Relaxed structures from a DFT study of an adlayer of CH3 on Si-terminated TiSi(210) (axes b < c < a)

They can include metastable forms and reference structures, such as a clean host or a free molecule. Learned potentials proposed many of the starting structures, and made any amorphous part.

A slab (C8H24Si32Ti32), relaxed in rev-vdW-DF2 with the first 36 atoms held:
96
Lattice="10.9641 0 0 -4.5495 8.8918 0 0 0 25" pbc="T T F"
Si -0.157 1.901 6
Si 4.657 3.206 6
Si -2.432 6.347 6
Si 2.382 7.652 6
Ti 2.087 3.151 6.142
Ti 6.984 4.295 6.142
Ti -0.188 7.597 6.142
Ti 4.709 8.741 6.142
Ti 1.447 0.019 6.636
Ti 6.344 1.162 6.636
Ti -0.828 4.465 6.636
Ti 4.069 5.608 6.636
Si 3.774 1.107 6.778
Si 8.588 2.413 6.778
Si 1.499 5.553 6.778
Si 6.313 6.859 6.778
Si 8.401 0.67 8.426
Si 2.251 1.975 8.426
Si 6.126 5.116 8.426
Si -0.024 6.421 8.426
Ti -0.319 1.92 8.568
Ti 4.578 3.064 8.568
Ti -2.594 6.366 8.568
Ti 2.303 7.51 8.568
Ti 7.73 3.234 9.062
Ti 1.663 4.377 9.062
Ti 5.455 7.68 9.062
Ti -0.612 8.823 9.062
Si 6.182 1.181 9.204
Si -0.907 4.322 9.204
Si 3.907 5.627 9.204
Si -3.182 8.768 9.204
Si -0.155 0.744 10.852
Si 3.72 3.885 10.852
Si -2.43 5.19 10.852
Si 1.445 8.331 10.852
Ti 8.24 0.678 11
Ti 2.166 1.838 11
Ti 5.966 5.124 11
Ti -0.109 6.284 11.001
Ti 5.326 1.983 11.525
Ti -0.756 3.158 11.522
Ti 3.051 6.428 11.524
Ti -3.031 7.604 11.521
Si 7.649 3.097 11.633
Si 1.507 4.387 11.634
Si 5.375 7.543 11.633
Si -0.768 8.833 11.634
Si 1.209 2.688 13.309
Si 6.095 3.85 13.305
Si -1.065 7.133 13.309
Si 3.82 8.296 13.306
Ti 10.569 0.682 13.39
Ti 3.528 3.731 13.391
Ti 8.294 5.128 13.39
Ti 1.254 8.176 13.392
Ti 2.987 0.934 13.866
Ti 7.989 1.87 13.866
Ti 0.712 5.379 13.866
Ti 5.715 6.315 13.867
Si 5.425 1.687 14.219
Si -0.943 3.419 14.218
Si 3.151 6.133 14.22
Si -3.217 7.865 14.218
H 10.352 0.51 15.501
C 9.399 1.112 15.54
C 3.197 2.524 15.542
H 3.261 3.649 15.502
H 8.077 4.956 15.502
C 7.125 5.559 15.54
C 0.921 6.97 15.542
H 0.986 8.095 15.503
H 3.051 0.155 15.889
H 8.647 0.401 15.917
C 6.312 2.103 15.912
H 2.182 2.326 15.921
H 7.395 2.38 15.888
C -0.083 3.885 15.911
H 0.776 4.599 15.889
H 6.372 4.848 15.918
C 4.037 6.548 15.913
H -0.094 6.773 15.922
H 5.119 6.826 15.889
C -2.359 8.333 15.911
H 9.575 1.849 16.336
H 3.901 2.239 16.337
H 7.301 6.296 16.335
H 1.624 6.684 16.336
H 0.352 2.988 16.373
H 5.843 2.979 16.379
H -1.924 7.437 16.375
H 3.568 7.424 16.38
H 6.229 1.24 16.593
H -0.83 4.32 16.595
H 3.954 5.685 16.594
H -3.106 8.769 16.594

A slab (C8H24Si32Ti32), relaxed in rev-vdW-DF2 with the first 36 atoms held:
96
Lattice="10.9641 0 0 -4.5495 8.8918 0 0 0 25" pbc="T T F"
Si -0.157 1.901 6
Si 4.657 3.206 6
Si -2.432 6.347 6
Si 2.382 7.652 6
Ti 2.087 3.151 6.142
Ti 6.984 4.295 6.142
Ti -0.188 7.597 6.142
Ti 4.709 8.741 6.142
Ti 1.447 0.019 6.636
Ti 6.344 1.162 6.636
Ti -0.828 4.465 6.636
Ti 4.069 5.608 6.636
Si 3.774 1.107 6.778
Si 8.588 2.413 6.778
Si 1.499 5.553 6.778
Si 6.313 6.859 6.778
Si 8.401 0.67 8.426
Si 2.251 1.975 8.426
Si 6.126 5.116 8.426
Si -0.024 6.421 8.426
Ti -0.319 1.92 8.568
Ti 4.578 3.064 8.568
Ti -2.594 6.366 8.568
Ti 2.303 7.51 8.568
Ti 7.73 3.234 9.062
Ti 1.663 4.377 9.062
Ti 5.455 7.68 9.062
Ti -0.612 8.823 9.062
Si 6.182 1.181 9.204
Si -0.907 4.322 9.204
Si 3.907 5.627 9.204
Si -3.182 8.768 9.204
Si -0.155 0.744 10.852
Si 3.72 3.885 10.852
Si -2.43 5.19 10.852
Si 1.445 8.331 10.852
Ti 8.237 0.713 10.973
Ti 2.169 1.834 11.01
Ti 5.954 5.135 11.008
Ti -0.102 6.276 11.022
Ti 5.331 1.995 11.529
Ti -0.75 3.15 11.532
Ti -3.01 7.567 11.522
Ti 3.038 6.433 11.57
Si 5.364 7.562 11.581
Si 7.638 3.117 11.65
Si 1.495 4.38 11.663
Si -0.77 8.825 11.66
Si 3.853 8.42 13.228
Ti -2.56 5.106 13.337
Ti 1.308 8.374 13.306
Ti -0.311 0.631 13.413
Si 1.281 2.606 13.358
Ti 3.503 3.937 13.389
Si 6.122 3.951 13.371
Si -0.91 7.111 13.402
Ti 5.538 6.375 13.775
Ti 7.931 1.919 13.902
Ti 2.982 0.79 13.999
Ti 0.882 5.194 13.999
Si -0.898 3.312 14.211
Si 3.084 6.451 14.236
Si -3.193 7.641 14.202
Si 5.294 1.848 14.294
H 1.296 8.193 15.355
H 10.254 0.477 15.524
H 3.545 3.833 15.498
H 8.174 5.289 15.486
C 1.73 7.161 15.512
C 9.278 1.044 15.559
C 2.459 4.124 15.55
C -2.893 6.39 15.702
H 5.442 5.59 15.78
C 4.627 6.355 15.805
H 0.849 6.551 15.806
H 8.538 0.297 15.901
H 1.965 3.211 15.893
C 6.207 2.233 15.984
H 7.301 2.465 15.951
C -0.44 3.873 16.027
H 0.082 4.845 16.146
C 3.019 0.704 16.187
H -1.969 6.698 16.212
H 5.009 7.326 16.16
H 9.42 1.758 16.382
H 5.76 3.135 16.431
H 2.42 4.842 16.384
H 7.242 6.451 16.422
H 2.304 7.28 16.446
H -1.408 4.019 16.528
H -0.92 8.741 16.536
H 2.004 0.573 16.604
H 3.445 1.613 16.646
H 0.152 3.131 16.579
H 3.95 5.955 16.566
H 6.084 1.388 16.679

A slab (C8H24Si32Ti32), relaxed in rev-vdW-DF2 with the first 36 atoms held:
96
Lattice="10.9641 0 0 -4.5495 8.8918 0 0 0 25" pbc="T T F"
Si -0.157 1.901 6
Si 4.657 3.206 6
Si -2.432 6.347 6
Si 2.382 7.652 6
Ti 2.087 3.151 6.142
Ti 6.984 4.295 6.142
Ti -0.188 7.597 6.142
Ti 4.709 8.741 6.142
Ti 1.447 0.019 6.636
Ti 6.344 1.162 6.636
Ti -0.828 4.465 6.636
Ti 4.069 5.608 6.636
Si 3.774 1.107 6.778
Si 8.588 2.413 6.778
Si 1.499 5.553 6.778
Si 6.313 6.859 6.778
Si 8.401 0.67 8.426
Si 2.251 1.975 8.426
Si 6.126 5.116 8.426
Si -0.024 6.421 8.426
Ti -0.319 1.92 8.568
Ti 4.578 3.064 8.568
Ti -2.594 6.366 8.568
Ti 2.303 7.51 8.568
Ti 7.73 3.234 9.062
Ti 1.663 4.377 9.062
Ti 5.455 7.68 9.062
Ti -0.612 8.823 9.062
Si 6.182 1.181 9.204
Si -0.907 4.322 9.204
Si 3.907 5.627 9.204
Si -3.182 8.768 9.204
Si -0.155 0.744 10.852
Si 3.72 3.885 10.852
Si -2.43 5.19 10.852
Si 1.445 8.331 10.852
Ti 8.243 0.671 11.019
Ti 2.17 1.823 11.007
Ti 5.957 5.138 10.994
Ti -0.104 6.289 11.013
Ti -0.748 3.163 11.512
Ti 3.039 6.44 11.488
Ti -3.028 7.596 11.51
Si 7.645 3.104 11.631
Si 1.528 4.361 11.585
Ti 5.326 1.975 11.658
Si 5.362 7.541 11.671
Si -0.783 8.84 11.674
Si 1.247 2.68 13.308
Si 6.157 3.97 13.322
Ti -2.554 5.137 13.302
Ti 1.27 8.32 13.324
Ti 10.612 0.663 13.409
Ti 3.552 3.784 13.427
Si -1.021 7.138 13.383
Si 3.822 8.273 13.39
Ti 0.63 5.288 13.682
Ti 3.055 0.965 13.947
Ti 8.012 1.896 13.851
Ti 5.604 6.326 13.986
Si -0.924 3.358 14.155
Si 5.497 1.806 14.325
Si -3.185 7.717 14.339
Si 2.924 6.238 14.398
H 0.831 8.072 15.319
C 4.841 0.164 15.423
H 10.395 0.484 15.528
H 3.075 3.747 15.512
C 9.431 1.065 15.557
C 3.155 2.626 15.579
H 7.545 2.931 15.641
H -0.747 8.743 15.622
C -0.186 4.112 15.816
H 0.569 4.942 15.77
C 6.568 2.425 15.864
H 8.702 0.347 15.968
H 2.163 2.334 15.971
C 5.789 5.921 16.108
C -2.766 8.039 16.233
H 9.599 1.84 16.32
H 6.01 3.256 16.32
C 2.71 6.581 16.319
H 5.183 0.572 16.383
H 3.896 2.439 16.372
H 0.327 3.334 16.401
H -1.031 4.506 16.402
H 5.101 5.113 16.406
H 2.065 0.181 16.489
H 6.797 5.649 16.459
H 6.754 1.653 16.624
H 1.652 6.657 16.608
H -1.983 7.356 16.602
H 3.215 7.508 16.627
H 5.473 6.829 16.656
H -3.695 7.828 16.779
H 3.16 5.749 16.88

A slab (C9H27Si32Ti32), relaxed in rev-vdW-DF2 with the first 36 atoms held:
100
Lattice="10.9641 0 0 -4.5495 8.8918 0 0 0 25" pbc="T T F"
Si -0.157 1.901 6
Si 4.657 3.206 6
Si -2.432 6.347 6
Si 2.382 7.652 6
Ti 2.087 3.151 6.142
Ti 6.984 4.295 6.142
Ti -0.188 7.597 6.142
Ti 4.709 8.741 6.142
Ti 1.447 0.019 6.636
Ti 6.344 1.162 6.636
Ti -0.828 4.465 6.636
Ti 4.069 5.608 6.636
Si 3.774 1.107 6.778
Si 8.588 2.413 6.778
Si 1.499 5.553 6.778
Si 6.313 6.859 6.778
Si 8.401 0.67 8.426
Si 2.251 1.975 8.426
Si 6.126 5.116 8.426
Si -0.024 6.421 8.426
Ti -0.319 1.92 8.568
Ti 4.578 3.064 8.568
Ti -2.594 6.366 8.568
Ti 2.303 7.51 8.568
Ti 7.73 3.234 9.062
Ti 1.663 4.377 9.062
Ti 5.455 7.68 9.062
Ti -0.612 8.823 9.062
Si 6.182 1.181 9.204
Si -0.907 4.322 9.204
Si 3.907 5.627 9.204
Si -3.182 8.768 9.204
Si -0.155 0.744 10.852
Si 3.72 3.885 10.852
Si -2.43 5.19 10.852
Si 1.445 8.331 10.852
Ti 8.241 0.681 11.011
Ti 2.162 1.852 11.014
Ti 5.964 5.114 10.995
Ti -0.103 6.282 10.994
Ti 5.334 2.008 11.516
Ti -0.786 3.131 11.471
Ti 3.055 6.428 11.491
Si 1.473 4.375 11.643
Si 5.409 7.5 11.625
Si -0.743 8.859 11.637
Si 7.638 3.104 11.654
Ti -3.004 7.619 11.66
Ti -0.233 0.592 13.299
Si 1.178 2.699 13.347
Si 6.115 3.93 13.331
Si -0.86 7.18 13.348
Si 3.936 8.3 13.255
Ti 3.49 3.811 13.362
Ti -2.6 5.207 13.372
Ti 1.397 8.5 13.448
Ti 2.988 0.95 13.824
Ti 7.864 1.797 13.872
Ti 0.658 5.279 13.951
Ti 5.769 6.39 13.957
Si -1.008 3.274 14.199
Si 3.03 6.258 14.223
Si -3.069 7.858 14.329
Si 5.259 1.988 14.385
H 10.219 0.45 15.269
C 6.178 8.353 15.421
C 7.118 0.263 15.507
C 2.646 2.549 15.475
H 2.885 3.64 15.486
H 8.306 5.078 15.456
H 1.836 8.3 15.529
H 3.575 0.006 15.63
C 7.307 5.583 15.581
H 5.34 7.684 15.675
H 1.595 2.514 15.802
H 3.514 8.695 15.823
C -1.91 8.321 15.862
C 9.509 2.66 15.999
H 6.669 4.8 16.006
C 3.79 6.088 16.025
H 8.655 1.96 16.099
C 0.53 5.444 16.127
H 4.857 5.802 16.11
C 5.515 2.634 16.221
H -1.484 7.382 16.245
H 6.797 0.891 16.342
H 3.251 2.111 16.28
H 6.562 2.878 16.445
H 4.922 3.542 16.382
H -0.527 5.439 16.448
H 7.498 6.314 16.382
H -4.231 8.451 16.362
H -0.597 2.158 16.471
H 3.234 5.262 16.492
H 0.985 6.359 16.544
H -1.705 3.552 16.593
H 1.008 4.58 16.625
H 3.636 6.982 16.646
H -2.426 8.849 16.678
H 5.185 1.88 16.954

A slab (C9H27Si32Ti32), relaxed in rev-vdW-DF2 with the first 36 atoms held:
100
Lattice="10.9641 0 0 -4.5495 8.8918 0 0 0 25" pbc="T T F"
Si -0.157 1.901 6
Si 4.657 3.206 6
Si -2.432 6.347 6
Si 2.382 7.652 6
Ti 2.087 3.151 6.142
Ti 6.984 4.295 6.142
Ti -0.188 7.597 6.142
Ti 4.709 8.741 6.142
Ti 1.447 0.019 6.636
Ti 6.344 1.162 6.636
Ti -0.828 4.465 6.636
Ti 4.069 5.608 6.636
Si 3.774 1.107 6.778
Si 8.588 2.413 6.778
Si 1.499 5.553 6.778
Si 6.313 6.859 6.778
Si 8.401 0.67 8.426
Si 2.251 1.975 8.426
Si 6.126 5.116 8.426
Si -0.024 6.421 8.426
Ti -0.319 1.92 8.568
Ti 4.578 3.064 8.568
Ti -2.594 6.366 8.568
Ti 2.303 7.51 8.568
Ti 7.73 3.234 9.062
Ti 1.663 4.377 9.062
Ti 5.455 7.68 9.062
Ti -0.612 8.823 9.062
Si 6.182 1.181 9.204
Si -0.907 4.322 9.204
Si 3.907 5.627 9.204
Si -3.182 8.768 9.204
Si -0.155 0.744 10.852
Si 3.72 3.885 10.852
Si -2.43 5.19 10.852
Si 1.445 8.331 10.852
Ti 8.234 0.714 10.981
Ti 2.171 1.823 10.993
Ti 5.965 5.132 10.986
Ti -0.108 6.277 11.005
Ti 5.266 1.964 11.486
Ti -0.774 3.16 11.482
Ti -3.025 7.591 11.509
Si 1.505 4.428 11.631
Si 5.377 7.585 11.578
Si 7.545 3.113 11.693
Ti 3.073 6.442 11.656
Si -0.774 8.794 11.656
Si 1.32 2.753 13.249
Ti 3.655 3.903 13.34
Ti 8.318 4.95 13.342
Si -1.035 7.073 13.348
Si 3.955 8.431 13.314
Ti -0.04 0.581 13.45
Ti 1.338 8.195 13.37
Ti 5.633 6.303 13.646
Ti 2.825 0.794 13.847
Ti 0.787 5.36 13.949
Ti 7.87 1.892 13.982
Si 5.202 1.857 14.197
Si -0.876 3.17 14.161
Si 3.197 6.224 14.326
Si -3.163 7.388 14.38
Si 6.202 3.986 14.712
H 3.174 3.579 15.294
C 2.601 4.537 15.425
C 1.197 1.051 15.525
H 1.306 8.171 15.463
H 0.078 0.988 15.58
H 1.58 4.183 15.633
C 0.99 7.099 15.582
H 5.341 7.117 15.591
C 4.261 6.897 15.82
H 3.662 0.406 15.853
C 4.34 1.289 15.891
H 1.426 2.075 15.862
C -0.643 4.028 15.899
H -0.185 5.039 15.965
H -0.027 7.153 15.995
C 8.167 1.521 16.117
H 3.889 7.878 16.141
H 1.541 0.382 16.321
H -1.664 4.16 16.283
C -2.797 7.021 16.261
H 9.062 0.926 16.365
H 3.826 2.083 16.449
H 2.948 4.949 16.38
H -2.615 5.945 16.377
H 1.654 6.757 16.393
H 5.175 0.932 16.512
H 7.293 0.957 16.497
H -0.099 3.373 16.599
C 5.982 4.099 16.641
H 8.229 2.443 16.713
H 4.274 6.211 16.676
H -1.937 7.557 16.689
H 4.92 4.091 16.928
H -3.687 7.269 16.863
H 6.422 5.022 17.044
H 6.458 3.25 17.149

A slab (C9H27Si32Ti32), relaxed in rev-vdW-DF2 with the first 36 atoms held:
100
Lattice="10.9641 0 0 -4.5495 8.8918 0 0 0 25" pbc="T T F"
Si -0.157 1.901 6
Si 4.657 3.206 6
Si -2.432 6.347 6
Si 2.382 7.652 6
Ti 2.087 3.151 6.142
Ti 6.984 4.295 6.142
Ti -0.188 7.597 6.142
Ti 4.709 8.741 6.142
Ti 1.447 0.019 6.636
Ti 6.344 1.162 6.636
Ti -0.828 4.465 6.636
Ti 4.069 5.608 6.636
Si 3.774 1.107 6.778
Si 8.588 2.413 6.778
Si 1.499 5.553 6.778
Si 6.313 6.859 6.778
Si 8.401 0.67 8.426
Si 2.251 1.975 8.426
Si 6.126 5.116 8.426
Si -0.024 6.421 8.426
Ti -0.319 1.92 8.568
Ti 4.578 3.064 8.568
Ti -2.594 6.366 8.568
Ti 2.303 7.51 8.568
Ti 7.73 3.234 9.062
Ti 1.663 4.377 9.062
Ti 5.455 7.68 9.062
Ti -0.612 8.823 9.062
Si 6.182 1.181 9.204
Si -0.907 4.322 9.204
Si 3.907 5.627 9.204
Si -3.182 8.768 9.204
Si -0.155 0.744 10.852
Si 3.72 3.885 10.852
Si -2.43 5.19 10.852
Si 1.445 8.331 10.852
Ti 8.242 0.669 11.041
Ti 2.16 1.847 11.015
Ti 5.959 5.121 10.994
Ti -0.102 6.275 10.995
Ti 5.325 2.002 11.513
Ti -0.786 3.137 11.469
Ti 3.055 6.43 11.51
Si 7.626 3.127 11.603
Si 1.476 4.374 11.648
Si 5.406 7.505 11.63
Si -0.749 8.849 11.632
Ti -3.007 7.614 11.655
Ti -0.258 0.595 13.313
Si 1.152 2.698 13.35
Si 6.112 3.922 13.322
Si -0.886 7.157 13.332
Si 3.937 8.283 13.312
Ti 3.492 3.774 13.367
Ti -2.586 5.148 13.397
Ti 1.374 8.449 13.417
Ti 7.842 1.817 13.706
Ti 2.987 0.936 13.82
Ti 0.646 5.272 13.959
Ti 5.762 6.384 13.971
Si 3.024 6.207 14.235
Si 5.28 1.947 14.339
Si -3.083 7.851 14.326
Si -1.024 3.176 14.365
C 7.354 0.178 15.273
H 10.23 0.461 15.299
C 6.181 8.352 15.439
C 2.748 2.519 15.485
H 2.943 3.618 15.489
H 8.284 5.02 15.475
C 7.293 5.55 15.589
H -0.962 8.863 15.611
H 5.351 7.679 15.705
H 3.571 8.444 15.739
H 1.828 8.698 15.671
H 7.507 1.168 15.753
H 1.701 2.436 15.807
C -1.913 8.317 15.852
H 6.649 4.775 16.021
C 3.826 6.033 16.018
C 0.644 5.584 16.113
H 4.901 5.774 16.072
C 5.667 2.472 16.194
H -1.512 7.373 16.25
H 3.37 2.11 16.293
C -1.029 2.844 16.302
H 6.707 2.787 16.363
H -0.422 5.588 16.402
H 7.494 6.285 16.384
H -4.216 8.448 16.373
H 5.031 3.32 16.477
H 3.309 5.18 16.478
H 1.09 6.51 16.51
H 9.287 1.998 16.572
H 1.111 4.733 16.64
H -0.021 2.628 16.686
H 3.665 6.899 16.68
H -2.416 8.868 16.66
H -1.398 3.74 16.821
H 5.456 1.635 16.881

A slab (C9H27Si32Ti32), relaxed in rev-vdW-DF2 with the first 36 atoms held:
100
Lattice="10.9641 0 0 -4.5495 8.8918 0 0 0 25" pbc="T T F"
Si -0.157 1.901 6
Si 4.657 3.206 6
Si -2.432 6.347 6
Si 2.382 7.652 6
Ti 2.087 3.151 6.142
Ti 6.984 4.295 6.142
Ti -0.188 7.597 6.142
Ti 4.709 8.741 6.142
Ti 1.447 0.019 6.636
Ti 6.344 1.162 6.636
Ti -0.828 4.465 6.636
Ti 4.069 5.608 6.636
Si 3.774 1.107 6.778
Si 8.588 2.413 6.778
Si 1.499 5.553 6.778
Si 6.313 6.859 6.778
Si 8.401 0.67 8.426
Si 2.251 1.975 8.426
Si 6.126 5.116 8.426
Si -0.024 6.421 8.426
Ti -0.319 1.92 8.568
Ti 4.578 3.064 8.568
Ti -2.594 6.366 8.568
Ti 2.303 7.51 8.568
Ti 7.73 3.234 9.062
Ti 1.663 4.377 9.062
Ti 5.455 7.68 9.062
Ti -0.612 8.823 9.062
Si 6.182 1.181 9.204
Si -0.907 4.322 9.204
Si 3.907 5.627 9.204
Si -3.182 8.768 9.204
Si -0.155 0.744 10.852
Si 3.72 3.885 10.852
Si -2.43 5.19 10.852
Si 1.445 8.331 10.852
Ti 8.243 0.684 10.983
Ti 2.172 1.837 11.019
Ti 5.964 5.144 10.969
Ti -0.113 6.283 11.025
Ti -0.746 3.152 11.523
Ti 3.049 6.427 11.503
Ti 5.324 1.972 11.623
Si 7.645 3.106 11.601
Si 5.364 7.549 11.593
Ti -3.032 7.59 11.593
Si 1.51 4.394 11.694
Si -0.787 8.835 11.697
Si 6.124 3.961 13.245
Si 1.239 2.65 13.335
Ti -2.555 5.106 13.319
Ti 1.29 8.335 13.318
Si 3.814 8.302 13.261
Ti 10.576 0.621 13.385
Ti 3.563 3.745 13.42
Si -0.974 7.098 13.401
Ti 7.941 1.882 13.799
Ti 5.642 6.376 13.8
Ti 3.052 0.944 13.984
Ti 0.719 5.289 14.111
Si -0.958 3.296 14.208
Si 3.055 6.23 14.244
Si 5.442 1.831 14.286
Si -3.209 7.702 14.349
H 8.175 5.071 15.316
H 1.022 8.246 15.336
C 4.865 0.216 15.439
C 7.407 5.909 15.406
H 10.087 0.371 15.534
C 9.121 0.936 15.508
H 3.337 3.84 15.489
C 3.218 2.726 15.61
H 7.504 2.977 15.569
H 6.444 5.378 15.574
H -0.642 8.614 15.634
H 8.361 0.199 15.806
C 6.517 2.507 15.808
H 5.094 6.939 15.835
C 4.064 6.512 15.902
C -0.2 3.383 15.99
H 2.091 0.755 16.075
H 2.228 2.655 16.078
H 0.722 3.963 16.089
C -2.793 8.596 16.07
H 5.949 3.358 16.215
C 1.042 6.048 16.217
H 9.191 1.678 16.313
H 0.072 2.365 16.295
H 5.144 0.673 16.397
H 3.957 2.455 16.379
H 7.665 6.327 16.389
H 4.11 5.583 16.49
H -0.036 6.036 16.486
H 1.431 7.032 16.495
H 3.539 7.269 16.5
H 6.687 1.777 16.612
H -3.774 8.619 16.572
H -0.932 3.802 16.701
H -2.094 8.024 16.703
H 1.554 5.335 16.886

A slab (C10H30Si32Ti32), relaxed in rev-vdW-DF2 with the first 36 atoms held:
104
Lattice="10.9641 0 0 -4.5495 8.8918 0 0 0 25" pbc="T T F"
Si -0.157 1.901 6
Si 4.657 3.206 6
Si -2.432 6.347 6
Si 2.382 7.652 6
Ti 2.087 3.151 6.142
Ti 6.984 4.295 6.142
Ti -0.188 7.597 6.142
Ti 4.709 8.741 6.142
Ti 1.447 0.019 6.636
Ti 6.344 1.162 6.636
Ti -0.828 4.465 6.636
Ti 4.069 5.608 6.636
Si 3.774 1.107 6.778
Si 8.588 2.413 6.778
Si 1.499 5.553 6.778
Si 6.313 6.859 6.778
Si 8.401 0.67 8.426
Si 2.251 1.975 8.426
Si 6.126 5.116 8.426
Si -0.024 6.421 8.426
Ti -0.319 1.92 8.568
Ti 4.578 3.064 8.568
Ti -2.594 6.366 8.568
Ti 2.303 7.51 8.568
Ti 7.73 3.234 9.062
Ti 1.663 4.377 9.062
Ti 5.455 7.68 9.062
Ti -0.612 8.823 9.062
Si 6.182 1.181 9.204
Si -0.907 4.322 9.204
Si 3.907 5.627 9.204
Si -3.182 8.768 9.204
Si -0.155 0.744 10.852
Si 3.72 3.885 10.852
Si -2.43 5.19 10.852
Si 1.445 8.331 10.852
Ti 8.242 0.699 11.002
Ti 2.182 1.829 10.982
Ti 5.968 5.143 10.986
Ti -0.108 6.287 11.001
Ti -0.752 3.136 11.548
Ti -3.014 7.593 11.511
Ti 5.315 1.978 11.614
Si 7.624 3.105 11.607
Si 5.377 7.552 11.637
Si 1.5 4.397 11.673
Ti 3.054 6.433 11.652
Si -0.774 8.838 11.689
Ti -0.171 0.589 13.325
Si 1.384 2.65 13.31
Ti 3.598 4.01 13.342
Si 6.151 3.977 13.307
Ti -2.458 4.988 13.322
Si 3.909 8.442 13.336
Si -0.974 7.075 13.355
Ti 1.291 8.416 13.373
Ti 7.963 1.999 13.814
Ti 5.608 6.356 13.918
Ti 2.995 0.853 13.991
Ti 0.746 5.23 14.007
Si -0.786 3.2 14.181
Si -3.115 7.587 14.413
Si 5.352 1.925 14.47
Si 2.987 6.469 14.52
H 0.656 7.937 15.231
H 3.336 3.749 15.283
H 8.031 4.861 15.312
C 4.784 0.079 15.377
H 10.611 0.68 15.352
C 9.994 1.621 15.422
C 8.523 3.858 15.371
C 2.654 4.644 15.386
H 1.651 4.198 15.556
H -0.829 8.749 15.615
H 8.973 1.285 15.724
H 7.715 3.18 15.701
C 2.257 1.608 16.003
H 1.575 2.467 16
C 5.637 5.972 16.057
H -1.746 3.932 16.22
C 0.124 5.621 16.151
H -0.865 6.073 16.227
C 3.108 7.465 16.211
H 3.897 8.224 16.158
H 5.179 0.417 16.342
H -0.558 2.101 16.327
C 5.66 2.614 16.273
H 5.944 3.666 16.274
C -2.773 7.413 16.341
H 2.915 5.014 16.386
H 4.814 5.357 16.439
H 6.557 5.484 16.403
H 1.707 0.807 16.507
H 2.17 7.967 16.467
H 5.587 6.938 16.582
H 3.085 1.873 16.679
H 0.84 6.289 16.657
H -2.786 6.369 16.667
H -1.846 7.86 16.707
H 6.429 2.029 16.806
H 0.106 4.698 16.762
H -3.611 7.918 16.844
H 4.729 2.524 16.853
H 3.36 6.787 17.038

A slab (C10H30Si32Ti32), relaxed in rev-vdW-DF2 with the first 36 atoms held:
104
Lattice="10.9641 0 0 -4.5495 8.8918 0 0 0 25" pbc="T T F"
Si -0.157 1.901 6
Si 4.657 3.206 6
Si -2.432 6.347 6
Si 2.382 7.652 6
Ti 2.087 3.151 6.142
Ti 6.984 4.295 6.142
Ti -0.188 7.597 6.142
Ti 4.709 8.741 6.142
Ti 1.447 0.019 6.636
Ti 6.344 1.162 6.636
Ti -0.828 4.465 6.636
Ti 4.069 5.608 6.636
Si 3.774 1.107 6.778
Si 8.588 2.413 6.778
Si 1.499 5.553 6.778
Si 6.313 6.859 6.778
Si 8.401 0.67 8.426
Si 2.251 1.975 8.426
Si 6.126 5.116 8.426
Si -0.024 6.421 8.426
Ti -0.319 1.92 8.568
Ti 4.578 3.064 8.568
Ti -2.594 6.366 8.568
Ti 2.303 7.51 8.568
Ti 7.73 3.234 9.062
Ti 1.663 4.377 9.062
Ti 5.455 7.68 9.062
Ti -0.612 8.823 9.062
Si 6.182 1.181 9.204
Si -0.907 4.322 9.204
Si 3.907 5.627 9.204
Si -3.182 8.768 9.204
Si -0.155 0.744 10.852
Si 3.72 3.885 10.852
Si -2.43 5.19 10.852
Si 1.445 8.331 10.852
Ti 8.223 0.709 11.001
Ti 2.183 1.824 10.995
Ti 5.967 5.196 10.967
Ti -0.117 6.288 10.992
Ti 3.03 6.413 11.422
Ti -3.035 7.595 11.526
Ti 5.314 1.998 11.636
Ti -0.78 3.126 11.622
Si 7.596 3.155 11.566
Si 1.485 4.373 11.652
Si 5.294 7.62 11.712
Si -0.77 8.849 11.702
Si 1.397 2.645 13.332
Ti 3.593 4.008 13.302
Si 6.13 4.025 13.282
Ti -2.454 5.004 13.332
Ti -0.283 0.593 13.439
Si -0.949 7.101 13.365
Ti 1.365 8.464 13.392
Ti 7.863 1.947 13.645
Si 2.978 6.505 13.948
Ti 0.708 5.232 13.979
Ti 5.611 6.426 13.966
Ti 3.07 0.844 14.059
Si -0.833 3.133 14.281
Si -3.093 7.587 14.424
Si 5.357 1.969 14.491
Si 3.939 8.527 14.669
H 3.538 4.257 15.311
H 7.911 4.683 15.296
C 2.75 5.063 15.289
H 1.031 8.016 15.284
C 4.957 0.062 15.42
C 8.489 3.727 15.353
H -0.029 0.882 15.51
H 1.785 4.555 15.537
H 7.73 2.949 15.591
C -0.426 1.908 15.739
H -0.589 8.55 15.655
C 2.658 1.635 16.104
H 5.966 3.812 16.136
C 0.036 5.493 16.117
C 5.663 6.145 16.125
H 2.402 2.695 16.227
C 5.587 2.796 16.237
H 2.967 5.617 16.218
H -1.003 5.795 16.247
H -1.879 3.821 16.273
C -2.712 7.511 16.347
H 5.321 0.48 16.366
H 1.777 1.055 16.396
H 9.647 1.749 16.354
H 0.356 2.361 16.36
H 4.768 5.631 16.499
H 6.516 5.556 16.493
H 0.67 6.305 16.521
C 3.614 8.655 16.581
H -2.819 6.483 16.71
H 5.712 7.103 16.656
H -1.738 7.877 16.676
H 7.631 0.691 16.842
H 4.626 2.849 16.761
H 0.212 4.624 16.778
H -3.481 8.117 16.848
H 3.425 1.395 16.851
H 6.28 2.228 16.878
H 2.979 7.819 16.919
H 4.537 8.626 17.177
